Relaxed structures: Ga3Y on amorphous ZrO2

The learned potential PET-MAD made the oxide and the electrode by melting and quenching. DFT then relaxed the atoms toward forces of 0.1 eV/Å.

A periodic stack of oxide and electrode (Ga41O84Y13Zr42), relaxed in r2SCAN:
180
Lattice="10.5 0 0 0 10.5 0 0 0 26.0678" pbc="T T T"
Zr 3.214 2.397 0.038
O 6.381 5.29 0.052
Zr 0.802 5.971 0.353
Zr 9.117 9.28 0.679
O 7.752 7.594 0.803
Zr 9.774 2.313 0.859
O 3.211 0.328 1.039
Zr 6.532 1.017 1.041
O 0.247 4.186 1.092
O 10.48 0.334 1.241
O 5.013 2.644 1.235
O 10.467 7.71 1.236
O 4.766 8.032 1.317
O 7.744 2.772 1.443
O 7.454 9.828 1.818
Zr 6.472 4.384 1.901
O 4.585 5.508 1.926
O 2.377 2.585 2.001
O 1.866 5.997 2.221
O 2.317 8.652 2.282
Zr 1.663 0.062 2.379
Zr 6.822 7.949 2.502
O 10.136 2.488 2.929
O 7.353 5.905 2.895
Zr 3.628 7.128 2.85
O 5.674 0.846 3.01
Zr 1.103 4.032 3.099
Zr 4.138 2.392 3.261
Zr 0.576 7.552 3.27
O 10.264 5.632 3.566
O 8.627 8.027 3.566
O 5.747 3.7 3.711
O 0.34 9.571 3.709
O 2.712 0.805 3.941
O 5.272 7.723 3.955
O 8.352 0.62 4.127
O 2.942 3.931 4.123
O 2.301 7.301 4.506
Zr 8.612 6.145 4.628
Zr 6.398 0.588 4.93
Zr 9.298 2.327 4.862
O 8.348 4.18 4.954
O 0.627 3.416 5.077
Zr 9.33 9.552 5.182
O 4.665 1.865 5.257
O 10.262 7.53 5.456
O 7.309 9.235 5.561
Zr 6.301 3.954 5.733
O 6.777 6.138 5.704
Zr 3.185 0.355 5.824
O 7.267 2.139 5.89
O 4.914 9.855 5.896
O 10.097 0.808 5.979
Zr 2.43 3.71 6.111
Zr 5.721 7.918 6.06
O 4.429 4.321 6.424
Zr 1.825 7.469 6.469
O 1.862 9.54 6.631
O 3.919 7.346 6.735
O 2.305 1.804 6.883
O 1.967 5.467 6.905
Y 0.582 0.767 7.924
Y 4.196 5.602 8.163
Ga 8.89 9.012 8.45
Ga 7.076 4.401 8.714
Ga 9.316 3.277 8.827
Ga 6.658 7.793 8.959
Ga 1.074 4.172 9.309
Ga 8.447 0.951 9.546
Ga 3.176 2.822 9.674
Ga 1.796 6.618 9.657
Ga 0.601 8.779 9.833
Ga 6.096 2.423 10.046
Ga 6.255 10.25 10.067
Y 9.357 6.064 10.402
Ga 2.135 0.244 10.506
Y 4.016 8.401 10.547
Ga 6.31 5.864 10.66
Ga 10.286 0.589 11.428
Ga 4.24 4.522 11.369
Ga 9.809 3.145 11.525
Ga 9.282 8.708 11.766
Ga 6.8 8.091 11.929
Ga 1.817 3.893 12.076
Ga 2.513 6.328 12.146
Y 4.064 1.46 12.366
Ga 6.295 3.379 12.625
Y 7.851 0.639 13.043
Ga 8.456 4.59 13.043
Y 1.518 8.928 13.065
Ga 4.868 9.212 13.363
Y 5.278 6.063 13.623
Y 0.698 1.917 13.978
Ga 2.968 3.815 14.513
Y 8.838 7.094 14.49
Ga 2.098 6.323 14.641
Ga 2.993 0.203 14.942
Ga 5.568 0.687 15.053
Ga 9.898 9.935 15.082
Ga 5.575 3.237 15.311
Ga 9.204 4.053 15.503
Ga 3.696 8.248 15.621
Ga 7.274 9.546 15.799
Ga 6.975 5.133 16.217
Ga 9.337 1.648 16.395
Ga 6.104 7.419 16.43
Ga 3.51 2.173 16.622
Ga 0.468 5.803 16.557
Ga 1.112 3.32 16.666
Ga 10.389 8.212 16.972
Y 3.834 5.364 17.087
Y 1.365 0.232 17.477
Ga 2.302 7.72 17.734
Y 6.359 1.29 17.919
Ga 8.84 10.021 17.903
O 6.28 3.125 19.093
O 4.323 5.223 19.28
O 5.199 0.125 19.504
O 8.161 5.156 19.581
O 1.447 0.169 19.664
Zr 6.341 6.228 19.716
O 6.858 8.074 19.927
O 7.683 1.212 20.015
O 3.161 2.078 19.955
O 0.692 7.109 20.005
O 1.633 4.737 20.102
Zr 10.155 5.381 20.054
Zr 4.668 3.372 20.276
O 10.038 3.237 20.353
Zr 2.871 6.485 20.364
Zr 0.46 9.03 20.366
Zr 7.921 3.151 20.485
Zr 3.41 0.018 20.61
Zr 6.826 9.984 20.657
O 2.628 8.684 20.801
O 8.979 9.381 20.937
Zr 1.542 2.887 21.03
O 4.824 6.9 21.087
O 6.258 4.558 21.265
O 3.331 3.997 21.732
O 5.457 2.222 21.947
O 9.771 5.659 21.943
O 5.065 9.858 22.029
O 2.288 1.004 22.158
O 8.264 3.086 22.52
O 2.599 6.482 22.47
O 0.395 8.632 22.52
O 7.369 0.149 22.85
O 1.022 3.457 22.95
Zr 5.119 7.745 22.893
Zr 8.886 9.184 22.937
O 7.198 7.885 23.016
Zr 5.996 3.996 23.256
O 9.941 0.457 23.494
Zr 5.132 0.99 23.582
Zr 2.715 4.608 23.569
Zr 9.651 4.694 23.688
O 7.564 5.193 23.754
O 4.704 5.556 23.76
Zr 1.74 7.776 23.783
O 3.569 8.711 23.766
Zr 1.409 0.719 24.01
Zr 8.359 1.656 23.981
O 4.105 2.993 24.142
O 1.044 5.792 24.315
O 6.476 2.286 24.481
O 3.421 0.702 24.662
O 8.99 8.552 24.887
O 9.405 3.07 24.986
Zr 7.559 6.848 24.997
O 5.522 7.588 24.985
O 1.513 9.491 25.016
O 9.398 5.899 25.366
O 1.29 2.017 25.537
O 5.566 10.485 25.617
O 2.683 7.25 25.743
O 2.933 4.563 25.76
O 8.382 0.761 25.945
Zr 3.728 9.292 25.869
Zr 4.473 6.073 26.003

A periodic stack of oxide and electrode (Ga41O84Y13Zr42), relaxed in r2SCAN:
180
Lattice="10.5 0 0 0 10.5 0 0 0 26.2197" pbc="T T T"
O 8.356 6.854 0.005
Zr 1.954 3.146 0.05
Zr 6.868 5.316 0.156
O 7.744 9.346 0.201
O 2.413 1.185 0.542
Zr 9.094 2.837 0.744
O 5.056 0.923 0.888
O 0.37 4.306 1.03
O 2.965 6.289 0.965
Zr 1.897 8.161 1.314
O 0.013 1.775 1.529
O 0.08 6.826 1.465
Zr 8.948 8.283 1.51
O 7.553 1.645 1.555
O 8.283 4.559 1.655
O 0.322 9.354 1.799
O 3.17 3.369 1.937
O 5.651 4.933 1.884
O 3.344 9.622 1.953
Zr 3.62 1.438 2.278
Zr 3.676 5.312 2.642
O 7.872 7.135 2.797
Zr 10.477 5.315 2.9
O 8.57 9.81 2.872
Zr 10.339 0.47 3.032
O 6.015 9.517 3.149
O 2.44 7.531 3.217
Zr 7.12 4.971 3.337
Zr 7.062 0.862 3.491
O 1.908 1.082 3.502
O 4.839 6.748 3.626
O 1.736 4.924 3.746
Zr 4.206 8.741 3.726
O 4.916 1.281 3.893
O 8.953 1.766 3.899
O 6.678 3.131 4.001
O 9.125 4.598 4.219
O 10.332 6.941 4.21
Zr 7.232 8.384 4.449
O 4.134 4.433 4.587
O 7.045 6.05 5.081
Zr 1.53 7.533 5.134
O 2.796 9.421 5.094
O 0.112 10.451 5.11
O 7.665 10.298 5.21
Zr 1.951 0.799 5.431
O 5.45 8.294 5.438
Zr 5.25 2.808 5.484
O 0.718 2.726 5.642
Zr 2.152 4.15 5.741
Zr 8.991 2.46 5.84
Zr 5.028 6.232 5.824
Zr 9.174 5.977 5.945
O 8.571 7.942 5.94
O 3.265 2.286 5.975
O 3.015 6.495 6.078
O 0.693 5.618 6.271
O 6.912 2.32 6.53
O 0.667 8.395 6.718
Zr 9.411 9.587 6.736
O 8.707 4.19 6.833
O 5.256 4.408 6.795
O 9.483 1.161 7.287
Y 6.905 4.049 8.118
Y 1.317 6.719 8.217
Ga 6.296 7.229 8.344
Ga 7.307 9.526 8.823
Ga 2.763 3.965 8.896
Ga 9.027 6.411 9.01
Y 9.501 1.146 9.476
Ga 10.008 8.77 9.683
Ga 0.506 4.451 10.024
Ga 1.89 1.637 10.145
Ga 2.231 9.175 10.16
Ga 4.361 2.378 10.261
Ga 5.148 8.71 10.464
Ga 4.881 5.02 10.59
Ga 6.44 0.612 10.711
Ga 7.331 5.687 10.709
Ga 2.884 6.604 10.689
Ga 7.681 2.956 10.811
Ga 7.759 8.493 11.235
Ga 10.084 3.226 11.944
Y 10.094 6.598 12.029
Ga 10.372 9.735 12.095
Y 3.844 0.169 12.521
Y 2.562 4.005 12.516
Ga 5.581 3.058 12.551
Ga 2.125 8.125 12.699
Ga 8.005 4.584 13.033
Ga 0.873 1.423 13.132
Y 5.791 6.874 13.063
Y 8.109 1.383 13.433
Ga 8.408 8.698 13.795
Ga 1.373 6.162 14.301
Ga 3.716 8.315 14.698
Ga 6.041 9.581 14.781
Ga 6.293 4.396 14.932
Ga 9.436 6.609 14.917
Ga 2.613 1.919 15.004
Ga 5.267 1.994 15.049
Ga 3.708 5.325 15.008
Y 0.783 9.48 15.041
Ga 8.992 3.819 15.303
Ga 10.039 1.625 15.806
Ga 7.164 0.885 16.372
Ga 5.982 6.509 16.501
Ga 2.552 7.168 16.736
Y 1.079 4.337 16.927
Y 7.973 8.611 16.904
Ga 8.586 5.642 17.109
Y 4.209 10.28 17.136
Ga 1.559 0.993 17.224
Ga 0.071 7.36 17.21
Ga 3.666 2.724 17.301
Ga 4.095 5.23 17.678
Y 6.816 3.329 17.971
O 1.013 4.421 19.099
O 7.725 8.473 19.105
O 4.425 9.577 19.156
O 5.666 3.075 19.807
O 8.343 3.329 19.759
Zr 2.302 6.135 19.781
Zr 9.708 8.104 19.826
O 1.354 8.04 20.007
Zr 6.002 8.727 20.192
O 9.119 6.165 20.436
O 9.66 10.006 20.371
Zr 10.066 4.313 20.472
O 3.87 7.328 20.567
Zr 2.84 9.401 20.618
Zr 3.864 2.784 20.695
O 2.663 1.054 20.904
O 3.377 4.8 21.08
O 6.865 10.236 21.18
Zr 7.055 3.084 21.337
O 0.998 5.661 21.357
O 6.561 7.144 21.431
O 4.505 9.434 21.782
O 5.276 1.926 22.038
O 0.474 3.171 22.062
Zr 8.788 10.268 22.104
Zr 4.809 6.299 22.165
O 9.482 8.176 22.231
O 8.64 4.248 22.298
O 5.924 4.487 22.261
Zr 8.399 6.306 22.432
O 1.7 9.556 22.393
O 8.055 1.726 22.485
O 3.027 2.946 22.702
Zr 1.778 1.192 22.833
Zr 5.633 0.034 22.985
Zr 1.897 4.725 22.953
O 10.279 0.717 23.158
O 2.421 6.867 23.22
Zr 0.774 7.951 23.38
O 10.226 6.074 23.602
O 7.412 9.49 23.562
Zr 9.497 2.704 23.682
O 3.983 5.125 23.748
O 4.946 7.541 23.773
Zr 4.934 3.214 23.93
O 3.381 0.557 23.958
O 7.314 6.361 24.043
O 5.979 1.506 24.434
O 0.964 2.554 24.535
Zr 6.77 8.063 24.976
O 1.73 5.137 25.09
Zr 3.62 6.619 25.137
O 5.482 9.708 25.146
O 6.349 3.935 25.207
O 9.197 4.154 25.248
O 8.599 1.667 25.352
O 3.688 3.19 25.446
O 0.476 7.878 25.35
Zr 10.338 5.851 25.712
O 2.93 8.526 25.741
Zr 3.693 10.405 25.826
Zr 6.884 0.686 26.062
O 5.502 6.8 26.126

A periodic stack of oxide and electrode (Ga41O84Y13Zr42), relaxed in r2SCAN:
180
Lattice="10.5 0 0 0 10.5 0 0 0 25.4006" pbc="T T T"
Zr 4.593 0.706 0.035
O 5.598 2.551 0.026
Zr 7.566 9.437 0.019
O 2.984 2.255 0.113
O 5.531 5.52 0.117
Zr 7.711 2.234 0.215
Zr 3.839 4.271 0.236
O 9.591 3.258 0.272
O 1.558 8.28 0.451
O 8.813 0.559 0.667
O 0.878 0.848 0.742
O 9.499 8.727 0.757
O 6.362 0.288 1.095
O 2.828 5.856 1.087
O 7.839 6.083 1.107
O 3.269 10.236 1.125
O 0.082 5.894 1.532
O 1.378 3.423 1.728
Zr 5.847 6.707 1.749
O 7.124 8.41 1.897
O 4.508 8.168 1.975
Zr 2.432 1.586 2.137
O 7.564 3.125 2.066
Zr 9.765 3.911 2.247
Zr 10.022 0.002 2.323
O 4.114 3.951 2.324
Zr 2.448 8.63 2.281
O 4.498 1.391 2.373
Zr 9.08 7.222 2.385
Zr 5.483 9.895 2.858
Zr 2.309 5.001 2.957
O 1.524 10.455 3.038
O 10.053 2.009 3.102
Zr 5.794 2.802 3.063
O 0.139 8.478 3.078
O 8.782 5.314 3.333
O 2.373 6.957 3.534
O 5.971 6.051 3.557
O 6.527 0.972 3.83
O 3.74 9.728 3.854
O 0.511 4.403 4.028
O 8.939 10.147 4.005
O 2.395 2.161 4.207
O 8.634 7.458 4.544
O 6.266 8.973 4.593
O 3.043 4.898 4.915
O 5.621 3.248 4.963
Zr 0.327 2.494 5.059
Zr 2.553 0.175 5.164
Zr 9.387 5.499 5.244
Zr 10.248 8.8 5.223
Zr 6.303 7.026 5.311
Zr 7.469 10.432 5.326
O 0.53 0.531 5.502
O 1.831 8.809 5.597
O 9.127 3.445 5.731
Zr 2.558 6.858 5.672
O 0.337 6.801 5.752
O 4.476 7.151 5.932
O 7.448 5.426 6.036
Zr 3.589 3.334 6.107
O 3.788 1.244 6.366
O 1.535 3.058 6.616
Zr 6.999 3.477 6.581
O 8.921 9.589 6.598
O 7.441 1.446 6.69
O 5.163 3.939 7.294
Ga 6.805 8.04 8.129
Y 8.673 0.46 8.361
Ga 3.649 0.962 8.35
Ga 2.292 5.998 8.415
Y 1.142 3.204 8.745
Ga 10.023 5.83 8.773
Ga 3.416 8.859 8.782
Ga 3.988 4.114 8.965
Ga 1.304 0.184 9.286
Ga 8.342 3.585 9.392
Ga 5.945 10.123 9.376
Ga 8.522 7.853 9.991
Ga 4.027 6.766 10.211
Ga 6.026 4.671 10.341
Y 1.011 7.913 10.45
Y 4.855 1.923 10.799
Ga 9.59 10.057 11.226
Ga 7.904 1.482 11.253
Ga 6.413 6.975 11.285
Ga 3.007 10.033 11.321
Ga 9.633 5.75 11.413
Ga 9.956 3.14 11.477
Ga 2.049 5.357 11.614
Ga 2.035 2.499 11.83
Ga 5.638 9.615 11.958
Ga 4.101 4.225 12.53
Y 7.261 4.188 12.989
Ga 1.061 9.526 12.986
Y 8.49 7.809 13.188
Ga 0.969 6.914 13.414
Y 3.954 7.442 13.375
Ga 6.504 1.355 13.517
Y 9.8 1.274 13.83
Ga 10.225 4.636 13.778
Y 3.581 0.734 13.923
Ga 6.061 9.441 14.532
Ga 1.887 3.113 14.61
Ga 3.998 4.875 15.005
Ga 6.424 6.864 15.245
Ga 5.148 2.737 15.478
Ga 0.034 8.297 15.499
Ga 8.512 5.231 15.582
Ga 1.469 10.25 15.595
Ga 7.753 2.761 15.739
Ga 8.336 9.479 15.7
Ga 3.897 9.281 16.077
Y 1.335 5.802 16.204
Ga 10.363 3.241 16.297
Ga 4.306 6.896 16.692
Ga 9.265 1.008 16.966
Y 6.253 0.533 17.144
Ga 8.786 7.228 17.154
Y 2.832 1.995 17.608
Y 6.133 4.836 17.661
O 1.567 6.047 18.362
O 4.675 1.206 18.713
O 2.278 10.492 18.687
O 4.228 4.085 18.852
O 6.258 9.609 18.897
O 1.12 2.453 18.989
O 10.262 8.908 19.034
Zr 4.14 9.566 19.071
Zr 0.342 0.293 19.2
O 6.998 3.439 19.185
Zr 3.289 5.892 19.412
Zr 0.097 6.921 19.474
Zr 8.063 8.932 19.627
O 6.699 6.06 19.712
O 4.383 7.668 19.751
O 9.775 4.967 19.987
Zr 5.275 2.644 20.052
O 8.876 0.059 20.518
Zr 0.473 3.327 20.621
Zr 7.859 4.599 20.649
O 1.717 7.574 20.639
O 1.83 4.792 20.727
O 9.143 7.53 20.894
O 0.676 1.065 21.126
O 3.628 10.124 21.153
O 3.651 2.659 21.323
O 4.152 5.633 21.324
Zr 5.734 6.892 21.333
O 6.075 1.224 21.44
O 9.055 2.913 21.498
O 6.842 8.729 21.455
O 6.186 3.824 21.576
Zr 2.522 1.153 22.13
Zr 8.983 1.03 22.292
O 7.42 6.008 22.357
Zr 2.433 8.211 22.369
Zr 5.44 9.96 22.418
Zr 2.785 4.621 22.549
O 4.488 8.101 22.528
O 1.456 2.964 22.681
Zr 8.964 7.63 22.891
Zr 5.836 2.65 23.13
O 4.313 1.099 23.394
O 2.452 6.48 23.402
O 2.029 10.018 23.367
O 0.472 8.008 23.47
O 4.346 4.011 23.643
O 8.979 9.61 23.556
O 7.402 1.196 23.703
O 10.41 1.216 23.761
O 7.417 3.689 24.1
O 9.569 6.027 24.152
O 7.413 7.677 24.305
O 5.672 9.684 24.399
O 1.821 4.482 24.622
Zr 7.525 5.615 24.597
Zr 0.333 9.796 24.677
Zr 0.908 2.631 24.918
Zr 1.02 6.44 25.075

A periodic stack of oxide and electrode (Ga41O84Y13Zr42), relaxed in r2SCAN:
180
Lattice="10.5 0 0 0 10.5 0 0 0 26.0993" pbc="T T T"
O 6.134 3.813 0.037
O 8.148 0.025 0.134
Zr 3.64 9.659 0.121
O 8.64 3.136 0.244
Zr 7.739 5.347 0.17
Zr 7.201 8.716 0.17
Zr 6.845 1.818 0.334
Zr 4.201 6.095 0.481
O 2.21 6.096 0.687
O 10.461 1.361 0.978
O 0.561 3.828 1.294
O 8.277 7.28 1.262
O 2.635 0.235 1.429
O 3.78 8.059 1.392
O 10.404 9.233 1.526
O 5.306 1.514 1.787
O 3.461 4.178 1.798
O 0.238 6.568 1.99
O 6.142 9.189 1.989
O 7.922 4.606 2.146
O 7.781 1.645 2.235
Zr 9.321 3.018 2.243
O 5.369 6.197 2.208
Zr 0.966 0.304 2.522
Zr 1.668 5.128 2.467
Zr 3.963 2.544 2.917
Zr 9.558 7.89 2.954
Zr 6.558 0.318 3.229
Zr 4.592 7.957 3.248
Zr 6.65 5.297 3.534
O 10.129 1.593 3.628
O 2.207 1.7 3.591
O 10.338 4.238 3.708
O 2.802 6.703 3.702
O 8.301 9.414 3.832
O 5.273 3.814 3.986
O 8.069 6.731 4.059
O 0.469 9.501 4.164
O 2.515 4.123 4.338
O 5.029 1.225 4.399
O 5.793 9.235 4.479
O 3.349 9.093 4.6
Zr 0.872 2.878 4.825
O 5.402 6.588 4.8
O 0.002 6.952 4.764
O 7.608 1.208 4.972
O 7.67 4.223 5.042
Zr 9.393 0.215 5.239
Zr 1.81 7.891 5.159
Zr 3.818 5.303 5.409
Zr 7.327 8.183 5.442
Zr 6.242 2.671 5.629
Zr 9.241 5.449 5.67
Zr 4.701 10.079 6.111
O 0.164 1.497 6.197
O 0.2 4.169 6.306
O 2.614 6.532 6.374
O 4.652 3.887 6.536
O 8.653 9.356 6.491
O 8.09 6.777 6.72
O 5.293 1.262 6.963
O 6.057 8.87 6.997
Y 10.441 2.771 8.093
Ga 7.648 3.257 8.146
Ga 2.469 9.641 8.136
Y 4.804 2.754 8.497
Y 7.789 8.472 8.498
Ga 9.048 5.266 9.126
Ga 0.142 10.126 9.062
Ga 8.377 1.043 9.381
Ga 2.272 4.044 9.424
Y 1.037 6.905 9.512
Ga 2.39 1.377 9.555
Ga 6.457 4.928 9.646
Ga 4.051 5.671 9.634
Ga 3.694 8.104 9.876
Ga 0.243 4.237 10.96
Ga 7.892 6.645 10.983
Ga 5.662 8.947 11.071
Ga -0.001 1.442 11.196
Ga 9.8 8.93 11.209
Ga 7.628 0.104 11.541
Ga 4.835 3.86 11.608
Y 7.973 3.202 11.704
Ga 5.038 1.18 11.76
Y 2.358 9.852 11.85
Ga 2.523 2.399 12.143
Y 2.527 5.594 12.73
Ga 5.889 5.742 12.809
Ga 9.692 5.7 12.785
Ga 4.513 8.051 13.143
Ga 0.417 7.914 13.239
Y 7.588 8.163 13.363
Ga 0.14 3.347 13.796
Ga 6.721 1.235 13.868
Y 9.799 0.383 13.953
Ga 2.215 1.038 14.559
Ga 4.776 10.239 14.809
Ga 5.798 3.999 14.986
Ga 8.356 5.146 15.163
Ga 0.703 5.592 15.336
Y 2.438 8.246 15.286
Ga 5.024 6.65 15.377
Ga 8.305 2.547 15.641
Ga 3.13 4.891 15.716
Ga 7.479 9.998 15.848
Ga 9.895 8.439 15.876
Ga 4.018 2.407 15.95
Ga 7.482 7.266 16.21
Ga 0.953 10.404 16.65
Y 0.886 2.784 16.798
Ga 3.424 0.236 17.178
Ga 9.135 0.715 17.502
Y 5.422 8.664 17.849
Y 9.558 6.019 18.003
Ga 8.52 8.646 18.19
O 0.714 3.032 19.075
O 7.972 5.403 19.442
O 5.586 7.053 19.362
O 0.647 9.542 19.549
O 7.07 2.099 19.648
O 5.604 9.95 19.722
Zr 0.635 1.016 19.805
O 0.427 6.142 19.782
O 2.854 1.079 19.863
Zr 7.55 0.135 19.997
O 3.121 7.926 20.038
O 5.003 4.17 20.201
Zr 7.414 7.23 20.32
Zr 7.059 3.834 20.378
Zr 4.24 6.213 20.62
Zr 1.097 8.023 20.578
Zr 0.547 4.31 20.685
Zr 3.528 2.807 20.846
Zr 3.85 9.939 20.761
O 2.6 4.808 20.917
O 9.431 0.987 20.969
O 9.13 3.788 21.283
O 8.036 8.98 21.251
O 1.631 2.486 21.742
O 5.849 6.364 21.842
O 2.146 9.547 21.835
O 6.863 0.616 22.078
O 4.154 1.151 22.069
O 8.488 6.626 22.17
O 6.987 3.506 22.422
O 3.339 6.825 22.502
O 0.324 8.096 22.505
O 4.778 9.04 22.535
O 0.475 5.056 22.612
Zr 8.5 1.647 22.694
O 3.884 3.598 22.774
Zr 8.892 8.525 23.036
Zr 8.897 4.876 23.111
Zr 2.4 5.113 23.291
Zr 5.482 0.242 23.596
Zr 2.335 8.465 23.567
O 9.288 0.006 23.663
Zr 2.638 1.813 23.68
Zr 5.43 7.213 23.706
O 9.485 3.017 23.869
O 6.924 8.629 24.043
Zr 5.637 3.662 24.065
O 7.193 5.232 24.256
O 3.231 10.348 24.258
O 6.945 1.777 24.363
O 1.566 6.622 24.397
O 4.478 1.993 24.619
O 1.923 3.579 24.621
O 4.384 5.353 24.575
O 0.929 1.218 24.729
O 3.915 7.909 24.936
O 9.338 8.31 25.148
O 9.627 5.486 25.32
O 1.379 8.954 25.437
Zr 0.176 2.976 25.543
Zr 10.15 10.257 25.633
O 5.55 10.203 25.679
O 6.146 6.883 25.845
Zr 0.426 7.055 26.017

A periodic stack of oxide and electrode (Ga41O84Y13Zr42), relaxed in r2SCAN:
180
Lattice="10.5 0 0 0 10.5 0 0 0 25.234" pbc="T T T"
Zr 2.263 2.389 0.17
Zr 9.713 10.158 0.209
O 0.893 9.029 0.401
Zr 7.397 2.965 0.465
Zr 9.829 5.3 0.584
O 0.691 1.1 0.927
O 6.024 9.744 0.903
O 3.402 0.892 1.024
O 1.053 6.299 1.149
O 3.341 8.71 1.111
O 0.857 3.693 1.162
O 3.705 6.194 1.289
O 8.622 1.237 1.358
O 3.453 3.627 1.38
O 6.012 1.74 1.478
O 5.975 4.361 1.499
O 6.241 7.142 1.58
O 8.69 9.178 1.808
O 8.624 3.983 1.875
Zr 1.985 10.135 1.93
O 9.072 6.46 2.174
Zr 10.166 2.362 2.402
Zr 2.257 5.004 2.388
Zr 7.118 10.448 2.388
Zr 4.447 7.782 2.624
Zr 7.202 5.675 2.724
Zr 5.21 2.958 2.981
O 0.737 8.969 3.235
O 1.131 1.275 3.326
Zr 9.427 8.012 3.441
O 3.253 9.495 3.53
O 0.648 4.307 3.595
O 2.822 6.745 3.597
O 5.791 9.09 3.582
O 3.802 1.8 3.902
O 3.709 4.318 3.882
O 5.498 6.488 3.918
O 6.282 1.148 3.952
O 6.634 4.058 4.035
O 9.173 1.61 4.157
O 7.936 6.823 4.367
O 8.218 9.449 4.388
Zr 4.571 0.077 4.777
O 0.278 6.991 4.89
Zr 1.945 8.284 4.859
Zr 0.42 1.058 5.274
Zr 6.58 8.005 5.329
Zr 0.351 4.98 5.439
Zr 4.145 5.89 5.395
Zr 3.144 3.012 5.539
Zr 7.782 0.721 5.573
O 3.939 7.976 5.602
O 1.603 10.035 5.691
O 1.126 2.811 5.831
O 9.009 4.436 5.91
O 2.331 5.149 6.006
O 6.166 9.969 6.044
Zr 7.061 4.291 6.114
O 4.81 3.954 6.237
O 3.924 1.235 6.306
O 6.917 2.307 6.429
O 6.006 6.27 6.504
O 9.478 0.665 6.696
Ga 8.798 7.903 7.723
Y 5.138 2.062 7.899
Ga 9.136 5.628 8.713
Ga 0.763 7.963 8.672
Y 9.848 0.228 8.836
Y 5.961 6.379 8.816
Ga 2.142 2.267 8.912
Ga 2.453 10.081 8.883
Ga 7.059 9.138 9.063
Ga 7.317 3.756 9.233
Ga 3.685 4.378 9.224
Ga 0.019 3.643 9.451
Ga 3.107 7.237 9.453
Ga 6.963 1.04 9.955
Ga 9.227 7.783 10.589
Y 4.652 9.512 10.807
Ga 8.9 2.221 11.003
Ga 4.767 2.292 10.953
Ga 1.316 9.002 11.146
Ga 2.109 3.918 11.171
Ga 2.066 1.128 11.402
Ga 6.07 4.518 11.52
Ga 8.796 4.772 11.552
Ga 7.711 9.545 11.664
Ga 4.14 6.659 11.946
Ga 9.939 0.198 12.282
Y 0.91 6.383 12.42
Ga 4.101 0.857 13.017
Y 7.203 6.945 12.987
Y 6.947 1.558 13.188
Y 0.199 2.89 13.218
Y 3.981 3.897 13.595
Ga 5.052 9.006 13.731
Y 1.789 9.776 13.981
Ga 7.067 4.315 14.096
Ga 7.766 9.438 14.391
Ga 9.525 5.31 14.636
Ga 3.202 6.814 14.563
Ga 9.706 7.853 14.748
Ga 1.649 4.755 15.085
Ga 9.827 0.752 15.306
Ga 4.223 1.346 15.544
Ga 5.387 5.718 15.529
Ga 8.386 2.813 15.688
Ga 1.824 2.2 15.797
Ga 6.131 8.069 16.148
Ga 3.689 8.998 16.235
Ga 5.758 3.287 16.454
Y 6.799 0.415 16.803
Ga 10.491 3.746 16.803
Y 0.975 6.855 17.047
Ga 9.148 8.998 17.05
Ga 1.192 9.781 16.994
Y 8.186 5.678 17.317
O 2.044 0.012 18.651
O 2.388 6.846 18.698
O 9.996 6.325 18.764
O 6.894 6.605 19.028
O 4.867 9.499 19.042
O 6.986 0.461 19.098
Zr 6.825 8.633 19.149
O 4.619 4.612 19.18
O 1.671 3.927 19.283
O 8.171 4.021 19.259
Zr 1.602 1.795 19.351
Zr 2.991 8.696 19.374
O 10.082 2.208 19.508
Zr 10.212 4.478 19.781
Zr 8.12 1.929 19.893
Zr 6.375 4.835 19.92
Zr 3.022 5.365 19.99
O 3.489 1.819 20.229
O 8.553 8.699 20.289
Zr 5.116 0.566 20.42
Zr 10.213 7.549 20.508
O 6.237 2.585 20.55
O 1.328 8.794 20.619
O 4.039 7.117 20.741
O 1.141 5.98 21.03
O 9.016 5.949 21.245
O 6.239 9.409 21.247
O 1.321 1.126 21.442
O 3.592 9.736 21.354
O 8.508 0.898 21.641
O 0.125 3.658 21.648
O 3.067 4.157 21.785
O 6.187 5.031 21.874
Zr 2.983 2.121 22.288
O 8.154 3.393 22.262
Zr 8.189 9.407 22.26
O 4.939 1.334 22.399
Zr 4.67 8.178 22.365
O 10.084 8.581 22.385
Zr 1.444 9.758 22.474
Zr 6.21 2.974 22.658
Zr 1.356 4.939 22.778
O 7.1 7.532 22.813
Zr 9.819 2.296 22.908
Zr 8.019 5.643 22.962
O 2.596 8.203 23.306
O 10.326 0.393 23.611
O 1.376 2.945 23.623
O 2.765 0.666 23.779
O 10.235 5.585 23.822
O 5.337 9.438 23.828
O 6.741 1.647 24.199
O 4.134 2.955 24.203
O 4.977 6.85 24.229
O 6.516 4.302 24.264
O 2.68 5.457 24.281
O 8.164 9.383 24.343
O 9.189 3.213 24.656
Zr 4.953 0.637 24.768
O 8.096 6.325 24.959
Zr 6.671 7.984 24.964
Zr 4.598 4.929 25.08
Zr 2.379 7.38 25.196
